Relaxed structures from a DFT study of La on Si's site paired with one Si vacancy in LaSi2 (I41/amd)

They can include metastable forms and reference structures, such as a clean host or a free molecule. Learned potentials proposed many of the starting structures, and made any amorphous part.

A periodic cell (La33Si62), relaxed in r2SCAN:
95
Lattice="8.7528 -8.7528 0 -8.7528 -8.7528 0 0 0 -13.6957" pbc="T T T"
La -6.564 -10.938 -13.679
La -2.188 -10.944 -13.687
La 2.187 -10.938 -13.679
La -6.564 -6.567 -13.679
La -2.188 -6.561 -13.687
La 2.187 -6.567 -13.679
Si -4.392 -8.753 -12.55
Si 0.016 -8.753 -12.55
Si -4.371 -13.124 -12.512
Si -0.006 -13.124 -12.512
Si 4.38 -8.753 -12.53
Si 8.749 -8.753 -12.53
Si -4.371 -4.381 -12.512
Si -0.006 -4.381 -12.511
Si -0.001 -15.317 -11.439
Si -4.371 -10.925 -11.442
Si -0.005 -10.925 -11.442
Si 4.377 -10.941 -11.439
Si -4.371 -6.58 -11.442
Si -0.005 -6.581 -11.442
Si 4.377 -6.564 -11.439
Si -0.001 -2.188 -11.44
La -2.188 -13.13 -10.274
La 2.188 -13.129 -10.273
La -6.565 -8.752 -10.272
La -2.188 -8.752 -10.273
La 2.189 -8.752 -10.272
La 6.565 -8.752 -10.273
La -2.188 -4.375 -10.274
La 2.188 -4.376 -10.273
Si 0.001 -15.318 -9.106
Si -4.36 -10.935 -9.104
Si -0.016 -10.935 -9.104
Si 4.376 -10.939 -9.106
Si -4.36 -6.569 -9.104
Si -0.016 -6.57 -9.104
Si 4.376 -6.566 -9.106
Si 0.001 -2.187 -9.106
Si -2.188 -10.957 -7.996
Si -6.56 -10.935 -8.034
Si 2.183 -10.935 -8.034
Si 6.565 -10.937 -8.016
Si -6.559 -6.57 -8.034
Si 2.183 -6.57 -8.034
Si 6.565 -6.568 -8.016
Si -2.188 -6.548 -7.996
La -4.373 -13.128 -6.867
La -0.003 -13.128 -6.867
La -4.379 -8.752 -6.859
La 0.002 -8.752 -6.859
La -4.373 -4.377 -6.867
La -0.003 -4.377 -6.867
La 4.381 -8.752 -6.846
La 8.748 -8.752 -6.846
Si -2.188 -15.281 -5.682
Si 2.161 -15.32 -5.704
Si 2.216 -10.938 -5.705
Si 2.216 -6.567 -5.704
Si -2.188 -2.223 -5.682
Si 2.161 -2.185 -5.704
Si -2.188 -10.824 -5.624
Si -2.188 -6.681 -5.624
Si -2.188 -13.083 -4.606
Si 2.188 -13.129 -4.606
Si -6.524 -8.752 -4.595
Si 2.148 -8.752 -4.595
Si 6.565 -8.752 -4.594
Si -2.188 -4.422 -4.606
Si 2.188 -4.376 -4.606
La 0 -15.318 -3.425
La -4.545 -11.11 -3.425
La 0.168 -11.109 -3.425
La 4.377 -10.94 -3.425
La -2.189 -8.752 -3.426
La 4.377 -6.565 -3.425
La -4.545 -6.396 -3.425
La 0.169 -6.396 -3.425
La 0 -2.187 -3.425
Si -2.188 -13.089 -2.255
Si 6.565 -8.753 -2.256
Si -2.188 -4.416 -2.255
Si 2.188 -13.129 -2.245
Si -6.519 -8.753 -2.244
Si 2.142 -8.753 -2.244
Si 2.188 -4.376 -2.245
Si -8.717 -8.753 -1.169
Si -4.259 -8.752 -1.226
Si -0.117 -8.752 -1.226
Si 4.34 -8.753 -1.169
Si -0.003 -13.157 -1.146
Si 4.379 -13.101 -1.146
Si 4.379 -4.404 -1.146
Si -0.003 -4.348 -1.146
La 6.565 -10.936 -0.004
La 6.565 -6.569 -0.004

A periodic cell (La33Si62), relaxed in r2SCAN:
95
Lattice="8.7528 -8.7528 0 -8.7528 -8.7528 0 0 0 -13.6957" pbc="T T T"
La 2.174 -15.306 -13.676
La 2.174 -2.198 -13.676
La -2.307 -11.1 -13.534
La -2.307 -6.404 -13.534
Si -0.039 -8.753 -12.577
Si 4.355 -8.752 -12.571
Si -0.011 -13.105 -12.511
Si 4.333 -13.106 -12.512
Si -4.456 -8.752 -12.472
Si 8.738 -8.752 -12.535
Si -0.011 -4.399 -12.511
Si 4.333 -4.398 -12.512
Si 4.359 -10.927 -11.458
Si 4.359 -6.578 -11.458
Si -0.022 -15.311 -11.443
Si -4.438 -10.931 -11.396
Si -0.014 -10.881 -11.415
Si -4.438 -6.574 -11.396
Si -0.014 -6.624 -11.415
Si -0.022 -2.193 -11.444
La -2.209 -13.136 -10.265
La 2.171 -13.125 -10.264
La -2.21 -8.752 -10.253
La 2.171 -8.752 -10.288
La 6.555 -8.752 -10.287
La -2.209 -4.368 -10.265
La 2.171 -4.379 -10.264
La -6.616 -8.752 -10.241
Si -0.008 -15.316 -9.104
Si 0.001 -10.951 -9.086
Si -4.402 -10.936 -9.075
Si 4.385 -10.943 -9.123
Si -4.401 -6.568 -9.075
Si 0.001 -6.554 -9.086
Si 4.385 -6.561 -9.123
Si -0.008 -2.188 -9.104
Si -2.184 -15.316 -8.017
Si 2.176 -15.314 -7.997
Si -2.193 -10.951 -8.035
Si 2.21 -10.936 -8.045
Si -2.193 -6.554 -8.034
Si 2.209 -6.568 -8.045
Si -2.184 -2.188 -8.017
Si 2.176 -2.19 -7.997
La -4.363 -13.125 -6.856
La 0.017 -13.136 -6.855
La 0.018 -8.752 -6.867
La 4.424 -8.752 -6.88
La -4.363 -4.379 -6.856
La 0.017 -4.368 -6.855
La -8.747 -8.752 -6.833
La -4.363 -8.752 -6.833
Si -2.17 -15.311 -5.677
Si -6.551 -10.927 -5.662
Si -2.179 -10.881 -5.706
Si 2.246 -10.931 -5.725
Si -6.551 -6.578 -5.662
Si -2.179 -6.624 -5.705
Si 2.246 -6.574 -5.724
Si -2.17 -2.193 -5.677
Si 2.228 -13.151 -4.608
Si -2.181 -13.105 -4.609
Si 2.264 -8.752 -4.649
Si 6.575 -8.752 -4.586
Si -2.181 -4.399 -4.609
Si 2.228 -4.354 -4.608
Si -6.547 -8.752 -4.55
Si -2.153 -8.753 -4.544
La 0.115 -11.1 -3.587
La 0.115 -6.404 -3.587
La 0.012 -15.321 -3.406
La 4.386 -10.951 -3.444
La -4.341 -10.923 -3.414
La -4.342 -6.581 -3.415
La 4.386 -6.553 -3.445
La 0.012 -2.183 -3.406
Si -2.186 -13.098 -2.262
Si 2.196 -13.143 -2.26
Si 1.992 -8.752 -2.317
Si -2.186 -4.406 -2.262
Si 2.196 -4.361 -2.26
Si -6.439 -8.752 -2.207
Si 6.513 -8.752 -2.248
La -1.097 -8.75 -1.713
Si -0.007 -13.098 -1.163
Si 4.365 -13.114 -1.165
Si -8.705 -8.752 -1.177
Si 4.247 -8.752 -1.218
Si -0.006 -4.406 -1.163
Si 4.365 -4.39 -1.165
Si -4.183 -8.752 -1.107
La 2.15 -10.923 -0.01
La 6.548 -10.936 -0.019
La 2.15 -6.581 -0.01
La 6.548 -6.568 -0.018

A periodic cell (La33Si62), relaxed in r2SCAN:
95
Lattice="8.7528 -8.7528 0 -8.7528 -8.7528 0 0 0 -13.6957" pbc="T T T"
La -2.179 -10.933 -13.681
La 2.209 -10.943 -13.669
La 2.218 -6.546 -13.68
La 2.148 -2.213 -13.691
La -2.142 -6.36 -13.426
Si -4.373 -13.054 -12.529
Si -0.002 -13.1 -12.53
Si -8.714 -8.754 -12.545
Si 4.381 -8.751 -12.517
Si -0.033 -8.738 -12.478
Si -4.396 -4.414 -12.507
Si 0.029 -4.367 -12.503
Si -0.007 -15.306 -11.469
Si -4.375 -10.841 -11.46
Si 4.396 -6.515 -11.456
Si 4.383 -10.97 -11.421
Si 0.003 -10.918 -11.439
Si -4.407 -6.621 -11.396
Si 0.078 -6.564 -11.392
Si -0.01 -2.185 -11.427
La -2.185 -13.13 -10.299
La 2.173 -13.127 -10.265
La -6.548 -8.754 -10.291
La 2.217 -8.758 -10.252
La 6.568 -8.756 -10.287
La -2.205 -8.733 -10.257
La 2.204 -4.373 -10.262
La -2.179 -4.36 -10.229
Si -0.004 -15.333 -9.139
Si -4.391 -10.975 -9.129
Si 4.384 -10.955 -9.091
Si 0.014 -10.936 -9.117
Si 0.002 -6.562 -9.068
Si 4.385 -6.572 -9.126
Si -4.38 -6.523 -9.071
Si 0.005 -2.194 -9.1
Si -2.201 -10.948 -8.112
Si -6.577 -6.575 -8.056
Si -2.186 -15.316 -8.035
Si 2.199 -10.957 -8.022
Si -2.199 -6.552 -7.988
Si 2.202 -6.562 -8.029
Si -2.183 -2.191 -8.008
Si 2.188 -2.188 -8.042
La -0.017 -13.146 -6.891
La -4.401 -8.764 -6.894
La 0.021 -8.764 -6.885
La 4.393 -8.756 -6.856
La 8.719 -8.757 -6.875
La 4.38 -4.402 -6.868
La 4.368 -13.13 -6.815
La -0.001 -4.387 -6.831
Si -2.195 -11.045 -5.801
Si 2.09 -15.309 -5.734
Si 2.194 -10.934 -5.69
Si 2.26 -6.561 -5.702
Si 6.559 -6.572 -5.696
Si -2.196 -2.22 -5.669
Si 2.17 -2.191 -5.71
Si -2.198 -6.659 -5.614
Si -2.182 -8.969 -4.802
Si -6.619 -8.761 -4.651
Si -2.191 -13.151 -4.614
Si 2.113 -13.103 -4.609
Si 2.211 -8.757 -4.605
Si 6.559 -8.766 -4.602
Si -2.193 -4.415 -4.575
Si 2.233 -4.364 -4.603
La -4.419 -10.926 -3.467
La 0.016 -10.928 -3.465
La -4.667 -6.467 -3.512
La 0.228 -6.48 -3.481
La -0.036 -15.306 -3.437
La 4.38 -10.957 -3.416
La 4.404 -6.558 -3.419
La -0.013 -2.207 -3.437
Si 2.141 -13.09 -2.257
Si -2.193 -13.038 -2.272
Si -6.569 -8.759 -2.303
Si 2.234 -8.752 -2.264
Si 6.589 -8.773 -2.266
La -2.3 -7.874 -2.281
Si 2.22 -4.355 -2.257
Si -2.188 -4.52 -2.227
Si -4.361 -13.108 -1.163
Si -0.024 -13.11 -1.169
Si 4.351 -13.119 -1.154
Si -8.735 -8.756 -1.188
Si 4.388 -8.762 -1.155
Si 0.027 -4.36 -1.156
Si 0.111 -8.824 -1.119
Si -4.613 -8.833 -0.978
La -2.189 -15.307 -0.022
La 2.175 -15.293 -0.012
La -2.19 -2.211 -0.002

A periodic cell (La33Si62), relaxed in r2SCAN:
95
Lattice="8.7528 -8.7528 0 -8.7528 -8.7528 0 0 0 -13.6957" pbc="T T T"
La -6.576 -6.58 -13.682
La -2.187 -6.619 -13.685
La 2.214 -6.566 -13.685
La 2.177 -2.208 -13.674
La -2.067 -11.067 -13.392
Si 0 -17.476 -12.524
Si -4.358 -13.128 -12.518
Si 0.044 -13.094 -12.518
Si -4.375 -8.769 -12.477
Si 0.069 -8.835 -12.474
Si 4.384 -8.75 -12.526
Si -4.378 -4.396 -12.534
Si 0.002 -4.439 -12.535
Si 0.011 -6.633 -11.455
Si -0.012 -2.201 -11.463
Si -0.005 -15.283 -11.43
Si -4.365 -10.944 -11.383
Si 4.323 -10.946 -11.445
Si -4.385 -6.578 -11.448
Si 4.387 -6.559 -11.432
La 2.186 -13.143 -10.262
La -6.581 -8.75 -10.255
La 6.56 -8.745 -10.281
La -2.194 -4.363 -10.318
La 2.194 -4.37 -10.279
La -2.182 -13.168 -10.222
La -2.184 -8.738 -10.248
La 2.22 -8.721 -10.235
Si -0.023 -10.944 -9.189
Si -0.007 -15.314 -9.099
Si 4.328 -10.931 -9.107
Si -4.404 -6.554 -9.125
Si 0.03 -6.543 -9.133
Si 4.385 -6.547 -9.095
Si -0.008 -2.179 -9.131
Si -4.33 -10.949 -9.047
Si -2.187 -6.53 -8.13
Si -2.19 -15.314 -8.001
Si 2.169 -15.302 -8.027
Si -6.559 -10.94 -8.044
Si -2.106 -10.947 -7.955
Si 2.095 -10.941 -8.033
Si 6.539 -10.939 -8.043
Si 2.208 -6.533 -8.023
La 4.378 -13.101 -6.885
La 8.729 -8.755 -6.862
La -4.4 -8.738 -6.88
La 0.016 -8.741 -6.885
La 4.395 -8.748 -6.854
La -0.008 -4.346 -6.894
La -4.377 -13.111 -6.815
La -0.003 -13.11 -6.824
Si -2.195 -6.421 -5.827
Si -2.192 -15.293 -5.665
Si 2.287 -10.942 -5.703
Si 6.563 -10.932 -5.704
Si -6.574 -6.58 -5.697
Si 2.197 -6.56 -5.693
Si 2.099 -2.193 -5.72
Si -2.2 -10.835 -5.573
Si -2.188 -8.472 -4.824
Si 2.251 -13.162 -4.604
Si -2.188 -13.093 -4.563
Si -6.596 -8.753 -4.616
Si 2.21 -8.742 -4.612
Si 6.558 -8.744 -4.6
Si 2.114 -4.397 -4.604
Si -2.192 -4.343 -4.615
La -4.676 -11.061 -3.482
La 0.295 -11.068 -3.477
La -4.4 -6.571 -3.468
La 0.013 -6.558 -3.478
La -0.005 -15.321 -3.435
La 4.409 -10.955 -3.421
La 4.378 -6.546 -3.418
La -0.033 -2.204 -3.423
La -2.196 -9.725 -2.398
Si 2.236 -13.176 -2.254
Si -6.617 -8.761 -2.271
Si 2.224 -8.757 -2.269
Si 6.561 -8.739 -2.262
Si -2.194 -4.47 -2.269
Si -2.161 -12.995 -2.212
Si 2.144 -4.414 -2.249
Si 0.042 -13.178 -1.164
Si 4.37 -8.752 -1.16
Si -4.356 -4.395 -1.168
Si -0.025 -4.395 -1.168
Si 4.371 -4.374 -1.16
Si -0.002 -0.002 -1.158
Si -4.488 -8.678 -1.117
Si 0.089 -8.659 -1.118
La -2.185 -15.306 -0.012
La 2.207 -10.955 -0.005
La -2.195 -2.195 -0.01

A periodic cell (La33Si62), relaxed in r2SCAN:
95
Lattice="8.7528 -8.7528 0 -8.7528 -8.7528 0 0 0 -13.6957" pbc="T T T"
La -2.157 -10.879 -13.68
La 2.177 -10.934 -13.675
La -2.198 -2.201 -13.687
La 2.18 -2.183 -13.661
La -2.195 -6.441 -13.445
Si -0.008 -17.471 -12.527
Si -4.364 -13.105 -12.536
Si 4.347 -13.122 -12.516
Si -0.018 -13.021 -12.54
Si 0.051 -8.828 -12.455
Si 4.379 -8.758 -12.526
Si -4.403 -8.742 -12.472
Si 0.02 -4.407 -12.517
Si -0.018 -15.251 -11.476
Si 4.394 -6.557 -11.469
Si -4.311 -10.927 -11.431
Si 4.32 -10.945 -11.411
Si -4.442 -6.562 -11.402
Si 0.059 -6.616 -11.41
Si -0.007 -2.196 -11.427
La -2.184 -13.161 -10.302
La 2.164 -13.15 -10.265
La -6.59 -8.761 -10.254
La 6.559 -8.764 -10.282
La -2.187 -8.705 -10.25
La 2.209 -4.377 -10.279
La 2.219 -8.735 -10.236
La -2.2 -4.367 -10.246
Si 0.048 -10.953 -9.261
Si -0.009 -15.34 -9.145
Si 4.327 -10.96 -9.07
Si -4.338 -10.945 -9.102
Si -4.386 -6.552 -9.071
Si 4.39 -6.572 -9.135
Si 0.011 -6.544 -9.08
Si -0.009 -2.208 -9.093
Si -2.074 -10.965 -8.133
Si 2.166 -15.321 -8.039
Si 2.108 -10.959 -8.014
Si 6.54 -10.953 -8.01
Si 2.211 -6.553 -8.035
Si 6.567 -6.571 -8.035
Si -2.188 -6.546 -7.976
Si 2.197 -2.208 -8.038
La -0.009 -13.145 -6.894
La -4.398 -8.766 -6.883
La 0.028 -8.774 -6.892
La 4.398 -8.76 -6.853
La 8.728 -8.767 -6.864
La 4.39 -4.395 -6.887
La -4.384 -4.387 -6.817
La 0.006 -4.383 -6.827
Si -2.202 -11.081 -5.822
Si 2.099 -15.321 -5.715
Si -6.57 -10.931 -5.705
Si 2.208 -10.929 -5.678
Si 6.562 -6.583 -5.699
Si 2.284 -6.548 -5.714
Si -2.189 -2.22 -5.673
Si -2.191 -6.662 -5.598
Si -2.177 -9.022 -4.844
Si -2.185 -13.163 -4.619
Si 2.109 -13.102 -4.605
Si -6.593 -8.76 -4.614
Si 6.562 -8.772 -4.599
Si 2.215 -8.745 -4.612
Si -2.19 -4.415 -4.569
Si 2.265 -4.338 -4.605
La -4.391 -10.926 -3.465
La 0.015 -10.929 -3.461
La -4.675 -6.435 -3.482
La 0.293 -6.428 -3.496
La -0.034 -15.319 -3.44
La 4.376 -10.954 -3.415
La 4.409 -6.548 -3.424
La -0.001 -2.202 -3.42
La -2.184 -7.785 -2.424
Si 2.115 -13.083 -2.255
Si -2.176 -13.023 -2.273
Si -6.605 -8.754 -2.267
Si 2.226 -8.755 -2.268
Si 6.556 -8.777 -2.26
Si 2.248 -4.327 -2.253
Si -2.198 -4.496 -2.219
Si -4.339 -13.095 -1.17
Si -0.031 -13.132 -1.174
Si 4.332 -13.106 -1.158
Si 4.368 -8.759 -1.159
Si 0.031 -4.358 -1.161
Si -0.001 -0.009 -1.16
Si -4.468 -8.825 -1.111
Si 0.108 -8.784 -1.111
La -2.191 -15.309 -0.037
La 2.158 -15.301 -0.002
La 2.221 -6.546 0

A periodic cell (La33Si62), relaxed in r2SCAN:
95
Lattice="8.7528 -8.7528 0 -8.7528 -8.7528 0 0 0 -13.6957" pbc="T T T"
La 2.224 -10.966 -13.675
La -6.573 -6.583 -13.669
La -2.188 -6.637 -13.673
La 2.196 -6.583 -13.669
La 2.152 -2.213 -13.675
La -2.189 -11.045 -13.469
Si -0.004 -17.49 -12.528
Si 0.015 -13.134 -12.521
Si -4.415 -8.784 -12.47
Si 0.039 -8.784 -12.471
Si 4.38 -8.737 -12.528
Si -4.381 -4.404 -12.514
Si 0.004 -4.404 -12.514
Si 4.362 -4.382 -12.521
Si 4.399 -10.936 -11.465
Si -0.022 -2.183 -11.465
Si -0.007 -15.305 -11.43
Si -4.431 -10.953 -11.398
Si 0.055 -10.953 -11.399
Si -4.382 -6.591 -11.448
Si 0.006 -6.591 -11.448
Si 4.383 -6.552 -11.43
La 2.198 -13.125 -10.273
La -2.188 -8.784 -10.271
La 6.565 -8.714 -10.296
La -2.188 -4.368 -10.307
La 2.179 -4.372 -10.273
La -2.188 -13.129 -10.245
La -6.592 -8.741 -10.249
La 2.216 -8.741 -10.249
Si 0.001 -15.288 -9.093
Si -4.386 -10.952 -9.064
Si 0.01 -10.952 -9.065
Si 4.398 -10.924 -9.135
Si -4.378 -6.548 -9.126
Si 0.002 -6.548 -9.126
Si 4.375 -6.535 -9.093
Si -0.021 -2.171 -9.135
Si -2.188 -6.583 -8.119
Si -2.188 -15.29 -8.008
Si 2.188 -15.285 -8.029
Si -2.188 -10.952 -7.955
Si 2.213 -10.941 -8.037
Si 6.565 -10.9 -8.048
Si 2.188 -6.533 -8.029
Si 2.164 -2.188 -8.037
La 4.402 -13.092 -6.91
La -4.4 -8.729 -6.891
La 0.024 -8.729 -6.891
La 4.392 -8.736 -6.874
La 8.737 -8.736 -6.874
La -0.026 -4.34 -6.91
La 0.016 -13.115 -6.811
La 4.361 -4.362 -6.811
Si -2.188 -6.277 -5.805
Si 2.29 -10.944 -5.717
Si -6.558 -6.572 -5.699
Si 2.182 -6.572 -5.699
Si 6.565 -6.57 -5.676
Si -2.188 -2.22 -5.714
Si 2.086 -2.191 -5.717
Si -2.188 -10.783 -5.587
Si -2.188 -8.375 -4.875
Si 2.339 -13.166 -4.586
Si -2.188 -13.093 -4.565
Si -6.598 -8.753 -4.615
Si 2.222 -8.753 -4.615
Si 6.565 -8.771 -4.607
Si 2.038 -4.413 -4.586
La -4.714 -11.097 -3.47
La 0.338 -11.097 -3.47
La 0.011 -15.31 -3.424
La 4.429 -10.945 -3.417
La -4.399 -6.611 -3.448
La 0.023 -6.611 -3.447
La 4.365 -6.557 -3.424
La -0.052 -2.192 -3.417
La -2.189 -9.729 -2.509
Si -2.188 -4.475 -2.364
Si -6.604 -8.766 -2.269
Si 2.228 -8.766 -2.269
Si 6.564 -8.725 -2.272
Si 2.311 -13.179 -2.228
Si -2.188 -13.012 -2.22
Si 2.066 -4.427 -2.228
Si 0.065 -13.155 -1.165
Si -8.749 -8.75 -1.164
Si 4.373 -8.75 -1.164
Si -4.257 -4.409 -1.15
Si -0.119 -4.409 -1.15
Si 4.311 -4.403 -1.165
Si -4.455 -8.726 -1.115
Si 0.079 -8.727 -1.115
La -2.188 -15.3 -0.01
La -2.188 -2.191 -0.017

A periodic cell (La33Si62), relaxed in r2SCAN:
95
Lattice="8.7528 -8.7528 0 -8.7528 -8.7528 0 0 0 -13.6957" pbc="T T T"
La 2.172 -15.332 -13.667
La 2.22 -10.957 -13.676
La -2.187 -6.611 -13.69
La 2.207 -6.579 -13.667
La 2.158 -2.204 -13.676
La -2.188 -11.053 -13.467
Si 0.014 -13.134 -12.513
Si 4.348 -13.149 -12.538
Si -4.404 -8.76 -12.476
Si 0.029 -8.76 -12.476
Si 4.39 -8.756 -12.522
Si 8.741 -8.756 -12.522
Si 0.03 -4.396 -12.538
Si 4.365 -4.381 -12.513
Si 4.398 -10.96 -11.466
Si -4.378 -6.563 -11.457
Si 0.004 -6.563 -11.457
Si -0.02 -2.207 -11.466
Si -0.013 -15.315 -11.431
Si -4.427 -10.94 -11.402
Si 0.053 -10.94 -11.402
Si 4.391 -6.562 -11.431
La 2.182 -13.126 -10.261
La -2.187 -8.767 -10.269
La 6.566 -8.735 -10.282
La -2.187 -4.366 -10.327
La 2.196 -4.373 -10.261
La -2.187 -13.13 -10.244
La -6.592 -8.741 -10.25
La 2.218 -8.74 -10.25
Si -0.011 -15.295 -9.094
Si -4.373 -10.945 -9.069
Si -0.001 -10.945 -9.069
Si 4.378 -10.928 -9.135
Si -4.405 -6.554 -9.132
Si 0.03 -6.554 -9.132
Si 4.39 -6.542 -9.094
Si 0.001 -2.175 -9.135
Si 6.566 -10.924 -8.058
Si -2.187 -6.547 -8.148
Si -2.187 -15.299 -7.994
Si 2.165 -15.296 -8.025
Si -6.57 -10.933 -8.037
Si -2.187 -10.944 -7.96
Si 2.195 -10.933 -8.037
Si 2.214 -6.543 -8.025
La 4.379 -13.097 -6.905
La -4.393 -8.729 -6.891
La 0.019 -8.729 -6.891
La 4.401 -8.743 -6.87
La 8.731 -8.743 -6.87
La 0 -4.345 -6.905
La -4.374 -13.114 -6.82
La 0 -13.114 -6.82
Si -2.187 -6.325 -5.845
Si -2.187 -15.307 -5.657
Si 2.271 -10.94 -5.714
Si -6.568 -6.572 -5.692
Si 2.194 -6.572 -5.692
Si -2.187 -2.268 -5.719
Si 2.108 -2.188 -5.714
Si -2.187 -10.797 -5.581
Si -2.188 -8.374 -4.854
Si 2.256 -13.162 -4.593
Si -2.187 -13.08 -4.568
Si 6.566 -8.79 -4.626
Si -6.593 -8.747 -4.61
Si 2.219 -8.747 -4.61
Si 2.123 -4.409 -4.593
Si -2.187 -4.356 -4.512
La -4.684 -11.074 -3.467
La 0.311 -11.075 -3.468
La -4.409 -6.569 -3.48
La 0.034 -6.569 -3.48
La 0.001 -15.313 -3.413
La 4.386 -10.959 -3.441
La 4.378 -6.56 -3.413
La -0.008 -2.206 -3.441
La -2.187 -9.688 -2.478
Si -6.612 -8.758 -2.264
Si 2.239 -8.758 -2.264
Si 6.566 -8.798 -2.285
Si 2.297 -13.171 -2.243
Si -2.187 -13.018 -2.223
Si 2.082 -4.419 -2.243
Si 0.069 -13.153 -1.155
Si 4.381 -8.759 -1.156
Si -4.256 -4.409 -1.175
Si -0.119 -4.409 -1.175
Si 4.309 -4.4 -1.155
Si -0.003 -0.006 -1.156
Si -4.471 -8.69 -1.119
Si 0.098 -8.69 -1.119
La -2.187 -15.314 -0.02
La -2.187 -2.214 -0.016

A periodic cell (La33Si62), relaxed in r2SCAN:
95
Lattice="8.7528 -8.7528 0 -8.7528 -8.7528 0 0 0 -13.6957" pbc="T T T"
La 2.158 -15.303 -13.678
La -6.573 -10.928 -13.669
La -2.188 -10.853 -13.69
La 2.197 -10.928 -13.669
La 2.219 -6.55 -13.678
La -2.188 -2.216 -13.691
La -2.187 -6.463 -13.286
Si -4.356 -13.101 -12.533
Si -0.02 -13.101 -12.533
Si 4.321 -13.131 -12.521
Si 4.395 -8.762 -12.519
Si 8.734 -8.762 -12.518
Si -4.421 -8.728 -12.473
Si 0.045 -8.728 -12.472
Si 0.056 -4.378 -12.521
Si -0.03 -15.31 -11.466
Si 4.407 -6.558 -11.466
Si 4.385 -10.959 -11.437
Si -4.375 -10.916 -11.443
Si -0.001 -10.916 -11.443
Si -4.473 -6.548 -11.378
Si 0.097 -6.548 -11.377
Si -0.009 -2.207 -11.437
La -2.188 -13.125 -10.293
La 2.147 -13.124 -10.26
La 6.565 -8.762 -10.277
La -2.188 -8.742 -10.255
La 2.23 -4.372 -10.26
La -6.611 -8.758 -10.247
La 2.235 -8.758 -10.247
La -2.188 -4.357 -10.244
Si -0.028 -15.315 -9.131
Si 4.384 -10.966 -9.098
Si -4.392 -10.926 -9.113
Si 0.016 -10.926 -9.113
Si -4.412 -6.551 -9.058
Si 0.036 -6.551 -9.057
Si 4.405 -6.562 -9.131
Si -0.007 -2.213 -9.098
Si -2.188 -10.937 -8.079
Si -2.188 -15.315 -8.011
Si 2.138 -15.314 -8.038
Si 2.201 -10.953 -8.022
Si -2.188 -6.559 -8.026
Si 2.239 -6.561 -8.037
Si -2.188 -2.201 -8.01
Si 2.176 -2.2 -8.022
La -4.346 -13.122 -6.877
La -0.03 -13.122 -6.877
La -4.406 -8.751 -6.886
La 0.03 -8.751 -6.886
La 4.413 -8.765 -6.871
La 8.717 -8.765 -6.871
La -4.386 -4.389 -6.826
La 0.01 -4.389 -6.826
Si -2.188 -10.954 -5.758
Si 2.053 -15.303 -5.719
Si -6.568 -10.929 -5.692
Si 2.192 -10.929 -5.692
Si -2.188 -6.572 -5.655
Si 2.324 -6.551 -5.719
Si 6.565 -6.578 -5.67
Si -2.188 -2.331 -5.662
Si -2.188 -8.852 -4.737
Si -2.188 -13.115 -4.61
Si 2.095 -13.09 -4.59
Si -6.622 -8.76 -4.613
Si 2.246 -8.76 -4.613
Si 6.565 -8.817 -4.628
Si 2.282 -4.338 -4.59
Si -2.188 -4.483 -4.443
La -4.725 -6.494 -3.553
La 0.349 -6.494 -3.554
La -0.039 -15.304 -3.411
La 4.361 -10.966 -3.43
La -4.392 -10.894 -3.45
La 0.016 -10.894 -3.45
La 4.416 -6.551 -3.411
La 0.015 -2.214 -3.43
Si -2.188 -13.025 -2.269
Si -6.606 -8.753 -2.262
Si 2.23 -8.753 -2.262
Si 6.565 -8.821 -2.287
La -2.188 -7.446 -2.341
Si 2.224 -13.094 -2.236
Si 2.153 -4.341 -2.236
Si -4.394 -13.094 -1.167
Si 0.018 -13.094 -1.167
Si 4.378 -8.773 -1.155
Si -4.239 -4.441 -1.177
Si -0.137 -4.442 -1.177
Si -0.002 -0.021 -1.154
Si -4.427 -8.774 -1.127
Si 0.052 -8.775 -1.127
La -2.188 -15.311 -0.037
